Relaxed point defects in KBa3ZnTa3N8 (P21/c)

Each is one defect in a periodic cell, named by the atoms that it adds and removes. Nearby atoms may have rearranged, and its site needn't be the most stable one. Unless it was free, the lattice is the bulk crystal's, which may come from another functional.

K in place of one Zn atom (Ba24K9N64Ta24Zn7, charge -1), loosely relaxed in r2SCAN:
128
Lattice="11.8592 0 0.001 0 11.9212 0 -0.2414 0 16.3683" pbc="T T T"
N 2.624 8.13 0.03
N 9.474 3.978 0.408
N 11.484 8.58 0.368
N 5.551 8.576 0.548
Ba 4.271 10.872 0.591
Ba 10.38 11.027 0.644
Ta 7.367 8.75 1.021
Zn 7.664 3.407 1.086
Ba 4.49 6.155 1.122
Ta 1.293 8.848 1.205
N 1.53 10.833 1.237
N 7.668 10.7 1.284
Ba 10.164 6.381 1.381
K 1.549 4.188 1.464
N 6.636 4.786 2.133
N 7.652 1.671 2.164
N 1.633 1.717 2.322
Ba 4.782 2.727 2.367
N 7.842 7.719 2.643
Ba 10.445 2.864 2.759
Ta 7.25 11.865 2.792
Ta 1.264 11.912 2.888
N 1.251 8.127 3.049
N 5.291 11.811 3.058
N 11.18 11.877 3.224
N 11.765 5.269 3.287
Ta 7.453 5.945 3.405
K 3.989 8.966 3.427
K 10.184 9.03 3.504
N 3.191 5.549 3.758
Ta 1.346 6.35 3.872
N 9.078 5.166 4.061
N 8.256 11.363 4.435
N 2.39 11.469 4.472
Ta 4.256 0.125 4.729
K 7.416 2.877 4.685
K 1.753 3.028 4.736
Ta 10.09 0.07 4.847
N 6.258 6.177 4.948
N 4.374 2.022 5.178
Ta 10.512 5.952 5.303
Ta 4.348 6.081 5.312
N 9.978 1.93 5.372
Ba 7.025 8.863 5.502
N 0.641 6.526 5.644
N 9.783 7.602 5.868
Ba 1.12 9.091 5.852
N 3.985 7.81 5.977
N 5.01 11.014 6.116
N 10.865 10.981 6.245
N 4.188 4.865 6.85
N 10.296 4.818 6.887
Zn 10.016 9.296 6.949
Ba 7.318 0.284 7.026
Ta 4.52 2.897 6.962
Ba 1.454 0.272 7.115
Ta 10.433 2.839 7.073
Zn 4.172 9.515 7.078
Ba 7.437 5.122 7.269
N 0.37 2.604 7.59
N 6.282 2.747 7.617
Ba 1.487 4.98 7.611
N 8.299 9.756 7.832
N 2.488 9.708 8.231
N 3.336 2.161 8.27
N 9.335 2.174 8.489
N 11.36 9.081 8.556
N 5.428 9.313 8.702
Ba 10.2 6.758 8.833
Ba 4.202 6.992 8.762
N 7.412 7.06 9.247
Ta 7.216 9.049 9.218
Ba 10.193 11.498 9.234
Zn 1.606 2.404 9.29
Zn 7.545 2.524 9.264
Ba 4.377 11.692 9.347
Ta 1.174 8.984 9.414
N 1.524 7.035 9.614
N 0.724 0.836 10.117
N 6.697 0.978 10.247
N 7.436 4.222 10.312
N 1.703 4.067 10.371
Ba 4.7 3.167 10.537
Ba 10.584 2.881 10.816
Ta 7.088 5.983 10.85
N 7.686 9.965 10.92
Ta 1.214 5.747 11.052
N 11.113 5.599 11.232
N 5.158 6.096 11.232
N 1.109 9.858 11.219
Ta 1.411 11.756 11.565
Ta 7.477 11.783 11.563
K 3.734 8.79 11.656
K 10.151 8.997 11.734
N 3.328 0.21 11.85
N 9.264 0.561 12.036
N 8.198 6.621 12.355
N 2.289 6.13 12.666
K 7.36 2.878 12.783
Ta 9.965 5.898 12.806
Ta 4.21 5.741 12.925
K 1.805 2.917 12.959
N 6.315 11.669 13.156
N 0.472 0.244 13.252
N 4.514 3.853 13.273
Ta 4.377 11.724 13.484
Ta 10.397 0.129 13.608
N 9.569 4.193 13.65
Ba 6.849 8.861 13.61
N 10.849 7.147 13.92
Ba 0.968 9.373 14.082
N 3.955 10.014 14.169
N 10.108 10.305 14.247
N 4.916 6.811 14.315
N 4.128 1.027 14.995
Ba 1.139 5.975 15.03
Ta 4.574 2.99 15.078
Ba 7.332 5.552 15.09
Zn 9.954 8.444 15.13
N 10.019 1.254 15.172
Ta 10.195 3.26 15.269
Zn 4.069 8.314 15.271
N 0.156 3.618 15.487
Ba 7.299 0.692 15.618
N 6.34 3.091 15.743
Ba 1.445 1.399 15.943
N 8.172 8.117 15.924
N 3.42 3.755 16.351

Ba in place of one N atom (Ba25K8N63Ta24Zn8, charge +1), loosely relaxed in r2SCAN:
128
Lattice="11.8592 0 0.001 0 11.9212 0 -0.2414 0 16.3683" pbc="T T T"
N 9.036 3.777 0.218
N 5.544 8.526 0.526
N 11.49 8.642 0.526
Ba 4.297 10.927 0.629
Ba 10.216 10.97 0.599
Zn 1.525 3.869 1.039
Ba 4.427 6.072 0.969
Ba 10.39 6.209 1.065
Ta 7.315 8.784 1.083
N 7.514 10.778 1.207
Zn 7.379 3.504 1.287
Ta 1.373 8.774 1.262
N 1.683 10.75 1.467
N 1.143 5.666 1.721
N 1.742 2.214 2.054
Ta 0.976 0.512 2.218
N 7.58 1.69 2.287
N 6.601 4.955 2.336
Ba 4.45 2.905 2.427
Ba 10.248 2.967 2.58
N 7.622 7.927 2.847
Ta 7.248 11.827 2.848
N 11.088 0.416 3.02
N 1.644 8.177 3.208
N 5.323 11.582 3.214
K 4.6 8.71 3.32
Ta 1.708 6.242 3.417
Ta 7.534 6.099 3.493
K 10.268 8.8 3.506
N 3.556 5.64 3.732
N 9.379 5.419 3.793
N 8.455 11.137 4.304
Ba 1.832 10.481 4.388
Ta 10.185 0.022 4.694
K 7.322 3.023 4.711
K 1.608 2.818 4.788
Ta 4.646 0.384 4.891
N 0.55 5.683 4.961
N 4.447 2.289 5.136
N 6.517 6.213 5.179
Ta 10.496 5.833 5.377
Ta 4.563 6.08 5.397
N 9.77 1.716 5.558
Ba 7.236 8.903 5.657
N 11.316 10.724 5.677
N 10.263 7.589 6.047
N 4.028 7.78 6.013
N 3.764 11.221 6.147
Ba 1.196 8.026 6.38
Zn 10.343 9.492 6.907
Ba 7.573 0.361 7.044
Ta 4.54 2.931 7.022
N 10.174 4.71 6.958
N 4.33 4.919 6.969
Zn 4.113 9.535 7.018
Ta 10.352 2.723 7.158
Ba 7.426 5.023 7.54
Ba 1.35 11.858 7.462
N 0.294 2.404 7.595
Ba 1.533 4.696 7.577
N 6.25 2.657 7.783
N 8.692 9.724 7.967
N 5.748 9.534 8.167
N 3.248 2.285 8.271
N 11.62 9.318 8.52
N 9.283 2.068 8.603
N 2.774 9.491 8.622
Ba 10.182 6.941 8.805
Ba 4.321 7.113 8.81
Ta 7.309 9.15 9.143
Zn 1.516 2.296 9.318
N 7.396 7.167 9.34
Ba 4.47 11.752 9.284
Zn 7.531 2.495 9.415
N 1.416 6.907 9.408
Ba 10.199 11.525 9.528
Ta 1.262 8.906 9.584
N 0.819 0.654 10.115
N 1.387 3.999 10.322
N 7.514 4.303 10.359
N 6.556 1.159 10.511
Ba 4.707 3.242 10.506
Ba 10.497 3.016 10.897
Ta 7.118 6.056 10.936
N 7.44 10.077 10.886
Ta 1.112 5.74 10.966
N 5.179 6.106 11.232
N 11.028 5.798 11.263
N 1.143 9.727 11.395
Ta 1.459 11.642 11.625
Ta 7.389 11.857 11.675
K 3.871 8.868 11.762
K 10.009 8.941 11.784
N 3.36 0.159 11.887
N 9.247 0.523 11.992
N 2.262 6.055 12.536
N 8.147 6.664 12.514
K 1.917 2.869 12.706
K 7.282 2.961 12.822
Ta 4.175 5.75 12.889
Ta 9.939 5.929 12.892
N 0.394 0.2 13.218
N 4.534 3.875 13.28
N 6.375 11.77 13.349
Ta 4.41 11.785 13.547
Ta 10.32 0.061 13.584
N 9.663 4.128 13.566
Ba 6.869 8.981 13.795
N 10.812 7.064 14.122
Ba 0.906 9.273 14.127
N 4.036 10.078 14.219
N 10.021 10.236 14.241
N 4.801 6.839 14.297
N 4.028 1.1 15.019
N 9.985 1.227 15.108
Ta 4.311 3.076 15.104
Ba 7.188 5.602 15.135
Ba 1.209 5.883 15.102
Zn 9.939 8.442 15.215
Ta 10.051 3.217 15.278
Zn 4.047 8.375 15.263
Ba 1.231 1.399 15.56
Ba 7.21 1.018 15.798
N -0.137 3.685 15.981
N 5.848 3.328 16.137
N 2.868 3.817 16.081
N 8.209 8.059 16.085
N 2.359 8.217 16.303

Ba in place of one N atom (Ba25K8N63Ta24Zn8, charge +3), relaxed in r2SCAN:
128
Lattice="11.8592 0 0.001 0 11.9212 0 -0.2414 0 16.3683" pbc="T T T"
N 3.464 3.861 0.003
N 5.627 8.7 0.287
N 9.412 3.826 0.363
N 11.561 8.728 0.432
Ba 4.347 10.938 0.565
Ba 10.332 11.071 0.664
Zn 1.711 3.721 0.893
Ba 4.597 6.223 0.974
Ba 10.408 6.361 1.131
Ta 7.298 8.824 1.1
Zn 7.604 3.443 1.153
Ta 1.417 8.875 1.179
N 7.647 10.774 1.325
N 1.671 10.878 1.378
N 0.931 5.165 1.939
N 1.743 2.046 1.957
N 7.247 1.701 2.151
N 6.76 4.894 2.196
Ba 4.645 2.965 2.448
Ta 1.425 0.389 2.642
Ba 10.798 3.214 2.609
Ta 7.105 11.883 2.833
N 7.282 7.901 2.871
N 1.565 7.989 2.973
N 5.19 11.494 3.244
N 11.432 0.266 3.276
Ta 1.692 6.084 3.385
Ta 7.543 6.059 3.438
K 4.323 8.745 3.401
K 9.676 8.976 3.47
N 3.582 5.594 3.713
N 9.484 5.725 3.752
N 8.283 11.569 4.388
Ba 0.699 9.939 4.477
Ta 3.861 0.062 4.557
K 7.387 2.976 4.625
Ta 10.083 0.398 4.734
K 1.552 2.935 4.879
N 0.65 5.632 5.017
N 6.578 5.929 5.148
N 9.965 2.25 5.246
N 4.194 1.793 5.309
Ta 4.628 5.947 5.377
Ta 10.616 6.003 5.358
N 3.075 10.602 5.608
Ba 7.078 8.678 5.716
N 10.631 7.827 5.898
N 4.324 7.68 6.074
N 10.802 11.288 6.121
Ba 1.593 7.81 6.6
N 4.256 4.751 6.89
Zn 10.413 9.528 6.941
Ba 7.44 0.246 6.995
Ta 4.414 2.761 7.048
N 10.184 4.923 6.97
Zn 4.133 9.612 6.976
Ta 10.322 2.909 7.087
Ba 1.329 0.036 7.459
Ba 7.396 4.844 7.572
N 0.186 2.515 7.729
Ba 1.531 4.659 7.699
N 6.11 2.431 7.785
N 8.752 9.55 7.987
N 5.834 9.784 7.987
N 3.15 2.184 8.345
N 9.093 2.181 8.37
N -0.088 9.419 8.45
N 2.928 9.494 8.657
Ba 10.201 7.024 8.819
Ba 4.392 7.077 8.82
Ta 7.281 9.166 9.087
N 7.264 7.169 9.297
Zn 7.423 2.425 9.419
N 1.455 6.964 9.427
Ba 10.182 11.599 9.396
Ba 4.503 11.79 9.429
Zn 1.477 2.313 9.466
Ta 1.35 8.978 9.581
N 0.684 0.719 10.211
N 7.466 4.288 10.316
N 1.505 4.059 10.415
N 6.531 1.202 10.648
Ba 4.58 3.227 10.63
Ba 10.423 3.054 10.798
N 7.486 10.138 10.779
Ta 7.093 6.042 10.914
Ta 1.151 5.81 11.008
N 11.062 5.821 11.256
N 5.165 6.078 11.268
N 1.21 9.786 11.372
K 3.923 8.882 11.736
Ta 1.451 11.703 11.66
Ta 7.424 11.854 11.703
K 9.975 8.987 11.769
N 3.34 0.312 11.896
N 9.268 0.563 12.011
N 8.177 6.632 12.467
N 2.243 6.239 12.601
K 7.287 3.011 12.847
K 1.671 2.971 12.922
Ta 4.145 5.793 12.929
Ta 9.969 5.917 12.891
N 0.421 0.118 13.295
N 4.342 3.901 13.309
N 6.366 11.631 13.338
Ta 4.407 11.808 13.519
Ta 10.336 0.057 13.602
N 9.712 4.117 13.595
Ba 6.897 8.933 13.863
Ba 0.924 9.192 14.013
N 10.794 7.044 14.162
N 3.872 10.132 14.163
N 9.96 10.248 14.247
N 4.875 6.824 14.335
N 4.163 1.126 15.026
Ta 4.451 3.105 15.126
Ba 7.357 5.607 15.144
Ba 1.229 5.883 15.14
Zn 4.029 8.406 15.148
N 10.025 1.201 15.155
Zn 9.957 8.492 15.216
Ta 10.233 3.182 15.271
Ba 1.41 1.115 15.616
Ba 7.253 0.889 15.719
N 0.196 3.46 15.68
N 6.188 3.311 15.821
N 8.304 8.091 16.225
N 2.413 8.216 16.294

Ba in place of one N atom (Ba25K8N63Ta24Zn8, charge +5), relaxed in r2SCAN:
128
Lattice="11.8592 0 0.001 0 11.9212 0 -0.2414 0 16.3683" pbc="T T T"
N 11.761 3.759 0.187
N 3.128 3.969 0.314
N 5.495 8.72 0.411
Ba 9.657 6.17 0.522
Ba 10.297 10.603 0.583
Ba 4.344 11.101 0.64
Zn 1.579 3.094 0.928
Zn 7.493 3.522 1.091
Ta 7.235 8.933 1.097
N 11.648 7.959 1.215
Ta 1.529 8.684 1.204
Ba 4.423 6.347 1.259
N 1.515 10.685 1.258
N 7.508 10.877 1.319
N 7.039 5.215 1.94
N 1.435 1.696 2.196
N 7.656 1.866 2.218
Ba 0.412 5.668 2.315
Ba 10.364 2.472 2.352
Ba 4.72 2.918 2.531
N 2.437 7.764 2.738
Ta 1.191 11.85 2.819
Ta 7.208 0.153 2.854
N 7.456 8.05 2.881
N 5.241 0.218 3.055
N 11.136 11.679 3.187
Ta 7.745 6.2 3.373
K 10.024 8.97 3.408
K 4.759 9.164 3.469
N 9.714 5.812 3.564
N 3.569 5.244 3.979
Ta 2.501 6.812 4.386
N 2.315 11.452 4.387
N 8.229 11.672 4.507
Ta 4.176 0.126 4.71
K 1.604 2.977 4.706
Ta 10.131 0.192 4.838
K 7.656 2.965 4.841
N 0.692 6.362 5.027
N 10.375 2.1 5.129
N 6.751 5.905 5.078
Ta 10.57 6.207 5.333
N 4.11 1.937 5.409
Ta 4.851 5.715 5.424
N 3.9 7.43 5.626
Ba 0.862 9.317 5.744
Ba 7.198 8.79 5.809
N 5.059 10.818 5.852
N 10.033 7.882 5.973
N 10.812 11.184 6.333
N 10.302 4.935 6.783
Ta 10.506 2.947 6.944
Zn 4.165 9.561 7.008
Ba 7.24 0.111 7.098
Ba 1.503 0.449 7.14
Ta 4.54 2.798 7.143
N 4.494 4.808 7.063
Zn 10.045 9.541 7.126
Ba 1.544 5.052 7.549
N 6.315 2.498 7.629
N 0.375 2.772 7.662
Ba 7.565 4.863 7.665
N 2.463 9.699 7.898
N 8.429 9.653 8.223
N 9.257 2.324 8.251
N 5.494 9.11 8.437
N 3.406 2.138 8.528
N 11.408 9.292 8.607
Ba 10.172 6.975 8.798
Ba 4.236 6.862 8.881
Zn 7.538 2.345 9.301
Ta 1.281 9.043 9.261
Ba 10.234 11.729 9.261
Zn 1.644 2.505 9.37
N 1.464 7.067 9.421
Ta 7.119 8.956 9.394
Ba 4.34 11.579 9.422
N 7.466 7.005 9.575
N 0.73 0.9 10.097
N 6.653 0.864 10.224
N 7.431 4.059 10.364
N 1.48 4.193 10.378
Ba 10.649 3.094 10.589
Ba 4.716 2.98 10.844
Ta 7.081 5.769 11.047
Ta 1.092 5.935 10.969
N 1.564 9.918 11.017
N 5.115 5.814 11.241
N 7.062 9.863 11.176
N 10.997 6.008 11.262
K 9.842 8.957 11.526
Ta 1.483 11.795 11.492
Ta 7.308 11.743 11.642
K 4.072 8.955 11.67
N 3.315 0.508 11.874
N 9.199 0.322 11.97
N 2.135 6.453 12.558
N 8.106 5.979 12.739
K 1.583 2.895 12.839
K 7.791 2.866 12.836
Ta 4.004 5.916 12.856
Ta 10.042 5.71 12.95
N 0.387 0.011 13.112
N 6.23 0.12 13.283
Ta 4.271 0.049 13.536
N 10.539 3.879 13.453
Ta 10.345 11.874 13.519
Ba 0.96 8.956 13.611
N 4.135 4.177 13.727
Ba 6.647 9.122 13.88
N 4.776 7.165 14.024
N 10.129 10.114 14.151
N 3.856 10.25 14.185
N 10.713 6.868 14.303
Zn 9.694 8.378 14.789
N 3.714 1.202 15.031
Ba 6.649 5.493 15.01
Ba 1.197 5.666 15.067
N 10.177 1.078 15.161
Ta 10.262 3.082 15.242
Zn 3.888 8.496 15.198
Ta 4.063 3.116 15.381
Ba 1.181 0.548 15.604
Ba 7.281 1.032 15.707
N 8.605 3.597 15.957
N 2.167 8.008 16.029
N 8.25 8.386 16.11
N 5.709 3.178 16.23

Ba in place of one N atom (Ba25K8N63Ta24Zn8, charge -1), loosely relaxed in r2SCAN:
128
Lattice="11.8592 0 0.001 0 11.9212 0 -0.2414 0 16.3683" pbc="T T T"
N 11.439 8.645 0.435
N 9.34 4.097 0.455
N 5.504 8.422 0.617
Ba 4.216 10.867 0.622
Ba 10.239 11.01 0.727
Ta 7.285 8.781 1.107
Zn 7.524 3.556 1.217
Ba 4.47 6.005 1.219
Ta 1.287 8.818 1.209
N 7.474 10.767 1.188
Zn 1.671 3.413 1.393
N 1.534 10.788 1.41
Ba 10.042 6.598 1.594
N 7.435 1.729 2.171
N 0.638 4.911 2.189
N 2.022 1.735 2.344
N 6.628 4.898 2.438
Ba 4.713 2.697 2.505
Ba 10.534 3.027 2.697
N 7.758 7.88 2.815
Ta 7.157 11.877 2.767
Ta 1.352 0.079 2.935
N 1.268 7.918 2.995
N 11.256 0.299 3.117
N 5.236 11.719 3.171
K 3.952 8.935 3.434
Ta 1.488 6.039 3.459
Ta 7.451 6.11 3.608
N 3.405 5.606 3.731
K 10.196 9.08 3.688
N 9.236 5.384 4.01
N 8.308 11.355 4.285
N 2.347 11.479 4.583
Ta 10.105 0.141 4.702
K 7.432 3.015 4.671
Ta 4.24 0.093 4.846
K 1.767 2.916 4.851
N 0.522 5.856 5.144
N 4.507 1.992 5.235
N 6.35 6.327 5.205
N 9.837 1.926 5.417
Ta 4.403 6.104 5.385
Ta 10.438 5.918 5.483
Ba 6.968 9.051 5.6
Ba 1.099 8.66 5.826
N 10.918 10.865 5.902
N 3.84 7.776 6.022
N 10.104 7.672 6.064
N 5.01 10.991 6.235
N 4.195 4.845 6.869
Ba 7.447 0.433 6.971
Ta 4.544 2.883 7.014
N 10.141 4.768 7.033
Zn 10.058 9.468 7.029
Ta 10.38 2.778 7.112
Zn 4.139 9.432 7.109
Ba 1.214 11.917 7.163
N 0.35 2.503 7.488
Ba 1.491 4.874 7.541
Ba 7.386 5.154 7.491
N 6.272 2.791 7.77
N 8.308 9.879 7.877
N 3.318 2.145 8.277
N 2.523 9.669 8.274
N 9.342 1.975 8.493
N 11.391 9.322 8.566
N 5.456 9.149 8.677
Ba 10.305 6.844 8.841
Ba 4.134 6.908 8.938
Zn 1.519 2.307 9.214
Zn 7.621 2.516 9.336
Ta 7.246 9.075 9.255
Ba 4.361 11.617 9.261
N 1.308 6.988 9.379
N 7.689 7.154 9.406
Ta 1.17 8.984 9.419
Ba 10.118 11.54 9.51
N 0.713 0.781 10.163
N 1.524 4.036 10.243
N 6.614 1.07 10.296
N 8.003 4.219 10.311
Ba 4.657 3.005 10.526
Ba 10.534 2.99 10.89
Ta 1.176 5.747 10.929
Ta 7.448 5.911 10.896
N 5.521 5.685 10.971
N 7.539 10.031 10.978
N 11.061 5.745 11.211
N 1.163 9.775 11.257
Ta 1.381 11.679 11.605
Ta 7.376 11.868 11.616
K 10.086 8.871 11.696
K 3.893 8.995 11.71
N 3.297 0.187 11.873
N 2.754 6.368 11.983
N 9.181 0.584 12.056
Ta 4.493 5.803 12.606
N 8.29 6.543 12.585
K 1.827 2.779 12.724
K 7.279 2.994 12.758
Ta 10.124 5.868 12.91
N 6.252 11.868 13.219
N 0.332 0.081 13.252
N 4.338 4.001 13.405
Ta 4.315 11.829 13.551
Ta 10.243 11.919 13.628
N 9.799 4.084 13.714
Ba 6.997 9.064 13.697
N 4.973 7.052 13.982
N 10.99 7.088 14.086
Ba 0.856 9.305 14.09
N 9.904 10.145 14.177
N 4.066 10.114 14.259
Ba 2.281 6.186 14.563
N 3.998 1.181 15.037
Ba 7.194 5.681 15.121
Ta 4.179 3.157 15.205
Zn 9.943 8.376 15.202
N 9.967 1.039 15.255
Ta 9.626 3.004 15.313
Zn 4.208 8.397 15.273
Ba 6.972 0.961 15.693
Ba 1.197 1.097 15.779
Ba -0.156 5.069 15.882
N 8.192 8.067 16.124
N 5.754 3.478 16.192
N 2.656 3.85 16.221
N 2.395 8.301 16.33

Ba in place of one N atom (Ba25K8N63Ta24Zn8, charge -3), loosely relaxed in r2SCAN:
128
Lattice="11.8592 0 0.001 0 11.9212 0 -0.2414 0 16.3683" pbc="T T T"
N 3.304 3.727 0.053
N 11.427 8.535 0.444
N 9.4 3.993 0.472
Ba 4.235 10.865 0.587
N 5.463 8.481 0.672
Ba 10.28 10.956 0.687
Zn 7.584 3.484 1.212
Zn 1.643 3.55 1.205
Ta 1.292 8.819 1.169
Ta 7.264 8.774 1.156
N 7.519 10.744 1.263
N 1.5 10.81 1.33
Ba 4.355 6.157 1.401
Ba 10.008 6.498 1.83
N 0.637 4.993 2.134
N 7.485 1.705 2.182
N 1.81 1.813 2.271
N 6.58 4.87 2.297
Ba 4.702 2.739 2.426
Ba 10.64 2.992 2.689
Ta 7.155 11.888 2.799
Ta 1.294 0.102 2.868
N 7.697 7.872 2.875
N 1.433 8.01 2.972
N 11.201 0.199 3.114
N 5.208 11.784 3.12
Ta 1.34 6.14 3.507
K 3.969 9.017 3.51
Ta 7.353 6.045 3.58
K 10.181 9.145 3.652
N 3.264 5.551 3.799
N 9.006 5.293 4.21
N 8.251 11.411 4.384
N 2.333 11.552 4.508
K 7.443 2.934 4.645
Ta 10.089 0.155 4.735
Ta 4.22 0.142 4.8
K 1.805 3.045 4.777
N 6.195 6.283 5.138
N 4.449 2.032 5.224
N 9.93 1.977 5.343
Ta 10.525 6.024 5.376
N 0.668 6.059 5.367
Ta 4.278 6.093 5.408
Ba 6.97 8.982 5.583
Ba 1.101 8.721 5.822
N 10.075 7.727 6.018
N 10.899 10.957 6.015
N 3.813 7.808 6.052
N 4.977 11.001 6.174
N 4.11 4.839 6.915
N 10.254 4.756 6.948
Ba 7.386 0.399 6.993
Ta 4.514 2.896 7.02
Zn 10.057 9.461 7.026
Ba 1.301 0.064 7.113
Ta 10.429 2.789 7.077
Zn 4.129 9.475 7.103
Ba 7.477 5.139 7.279
N 0.379 2.487 7.558
Ba 1.435 4.88 7.619
N 6.264 2.813 7.726
N 8.292 9.877 7.852
N 3.343 2.117 8.317
N 2.504 9.684 8.273
N 9.322 2.025 8.44
N 11.352 9.265 8.615
N 5.446 9.217 8.686
Ba 10.294 6.807 8.791
Ba 4.135 6.942 8.863
Ta 7.242 9.073 9.226
Zn 1.554 2.315 9.27
Zn 7.606 2.54 9.279
N 7.597 7.114 9.261
Ba 4.37 11.628 9.312
Ta 1.166 8.977 9.43
Ba 10.171 11.573 9.422
N 1.349 6.993 9.502
N 0.715 0.795 10.217
N 6.668 1.054 10.276
N 1.583 4.037 10.34
N 7.885 4.214 10.311
Ba 4.703 3.04 10.521
Ta 7.321 5.933 10.801
Ba 10.521 2.983 10.854
N 7.603 10.012 10.947
Ta 1.167 5.73 11.033
N 5.391 5.759 10.981
N 11.031 5.68 11.166
N 1.19 9.769 11.256
Ta 1.422 11.663 11.622
Ta 7.451 11.851 11.586
K 3.862 8.91 11.691
K 10.102 8.941 11.674
N 3.34 0.165 11.878
N 9.253 0.576 12.06
N 2.627 6.357 12.241
N 8.199 6.624 12.434
Ta 4.426 5.787 12.674
K 1.847 2.762 12.757
K 7.252 2.98 12.814
Ta 9.991 5.902 12.805
N 6.33 11.821 13.186
N 0.423 11.919 13.293
N 4.339 3.96 13.418
Ta 4.398 11.763 13.529
Ta 10.333 11.906 13.64
N 9.61 4.202 13.739
Ba 7 9.011 13.677
N 10.812 7.177 13.936
Ba 0.871 9.159 14.029
N 4.991 6.972 14.066
N 4.145 10.04 14.207
N 9.907 10.17 14.223
Ba 2.372 5.895 14.845
N 4.092 1.068 15.033
Ta 4.377 3.028 15.194
Ba 7.241 5.651 15.213
Zn 9.889 8.369 15.235
N 10.153 1.058 15.257
Ta 9.711 3.016 15.284
Zn 4.209 8.357 15.286
Ba 7.136 0.836 15.675
Ba 1.25 1.142 15.779
Ba 11.442 5.371 15.849
N 6.046 3.271 16.006
N 8.138 8.111 16.132
N 2.381 8.275 16.268

Ba in place of one N atom (Ba25K8N63Ta24Zn8, charge +2, atomic moments summing to 0.5 μB), loosely relaxed in r2SCAN:
128
Lattice="11.8592 0 0.001 0 11.9212 0 -0.2414 0 16.3683" pbc="T T T"
N 9.375 3.816 0.333
N 5.581 8.667 0.392
N 11.514 8.712 0.464
Ba 4.334 10.947 0.636
Ba 10.375 11.096 0.689
Zn 1.677 3.737 0.92
Ba 4.573 6.192 1.007
Ba 10.372 6.344 1.131
Ta 7.301 8.812 1.101
Zn 7.591 3.454 1.175
Ta 1.38 8.891 1.196
N 7.667 10.757 1.313
N 1.601 10.891 1.342
N 0.921 5.226 1.924
N 1.701 2.098 2.012
N 7.279 1.7 2.168
N 6.743 4.903 2.213
Ba 4.638 2.918 2.435
Ba 10.767 3.186 2.606
Ta 1.423 0.413 2.662
Ta 7.136 11.866 2.84
N 7.381 7.903 2.876
N 1.55 8.036 3.013
N 11.348 0.249 3.223
N 5.263 11.485 3.29
Ta 1.673 6.125 3.388
Ta 7.557 6.054 3.45
K 4.338 8.759 3.423
K 9.774 8.984 3.446
N 3.565 5.631 3.712
N 9.483 5.662 3.76
N 8.295 11.53 4.41
Ta 3.831 0.097 4.497
Ba 0.766 10.061 4.496
K 7.363 2.964 4.628
Ta 10.084 0.39 4.733
K 1.572 2.966 4.857
N 0.636 5.674 5.029
N 9.963 2.257 5.229
N 6.584 5.957 5.155
N 4.203 1.839 5.257
Ta 4.629 5.955 5.372
Ta 10.59 5.987 5.37
N 3.182 10.606 5.6
Ba 7.15 8.693 5.711
N 10.533 7.805 5.927
N 4.326 7.672 6.087
N 10.815 11.298 6.141
Ba 1.59 7.819 6.575
N 4.263 4.754 6.883
Zn 10.411 9.536 6.94
Ba 7.428 0.226 6.986
Ta 4.424 2.762 7.014
N 10.201 4.905 6.989
Zn 4.164 9.595 6.964
Ta 10.324 2.892 7.075
Ba 1.386 0.056 7.396
Ba 7.417 4.842 7.559
N 0.188 2.504 7.733
Ba 1.536 4.664 7.681
N 6.127 2.441 7.75
N 5.86 9.775 7.98
N 8.783 9.583 8.067
N 3.164 2.182 8.321
N 9.093 2.177 8.361
N -0.057 9.4 8.423
N 2.953 9.476 8.658
Ba 10.195 7.04 8.809
Ba 4.368 7.073 8.803
Ta 7.278 9.165 9.112
N 7.262 7.162 9.284
Ba 10.248 11.65 9.338
Zn 1.481 2.305 9.439
Zn 7.42 2.418 9.396
N 1.461 6.949 9.429
Ba 4.497 11.766 9.426
Ta 1.372 8.965 9.573
N 0.757 0.681 10.19
N 7.469 4.283 10.313
N 1.488 4.042 10.405
N 6.534 1.187 10.619
Ba 4.585 3.22 10.606
Ba 10.405 3.077 10.782
Ta 7.094 6.04 10.907
N 7.359 10.081 10.852
Ta 1.15 5.794 11.005
N 11.059 5.825 11.249
N 5.167 6.077 11.262
N 1.228 9.765 11.374
K 9.961 9.01 11.74
Ta 1.473 11.68 11.667
Ta 7.415 11.842 11.692
K 3.929 8.876 11.757
N 3.364 0.273 11.916
N 9.285 0.506 11.963
N 8.178 6.643 12.451
N 2.245 6.202 12.601
K 7.275 2.985 12.844
K 1.684 2.963 12.92
Ta 4.151 5.783 12.926
Ta 9.967 5.929 12.885
N 0.427 0.123 13.288
N 4.372 3.89 13.306
N 6.392 11.701 13.357
Ta 10.339 0.049 13.583
N 9.702 4.123 13.571
Ta 4.427 11.808 13.552
Ba 6.875 8.954 13.838
Ba 0.904 9.192 14.026
N 10.792 7.051 14.16
N 3.954 10.116 14.194
N 9.978 10.242 14.233
N 4.856 6.833 14.33
N 4.132 1.118 15.054
N 10.008 1.209 15.12
Ta 4.429 3.096 15.132
Ba 7.326 5.599 15.118
Ba 1.229 5.887 15.154
Zn 4.029 8.401 15.208
Zn 9.938 8.497 15.226
Ta 10.213 3.187 15.251
Ba 1.383 1.129 15.643
N 0.164 3.471 15.694
Ba 7.261 0.903 15.758
N 6.143 3.313 15.869
N 8.246 8.062 16.166
N 3.171 3.855 16.343
N 2.371 8.225 16.297
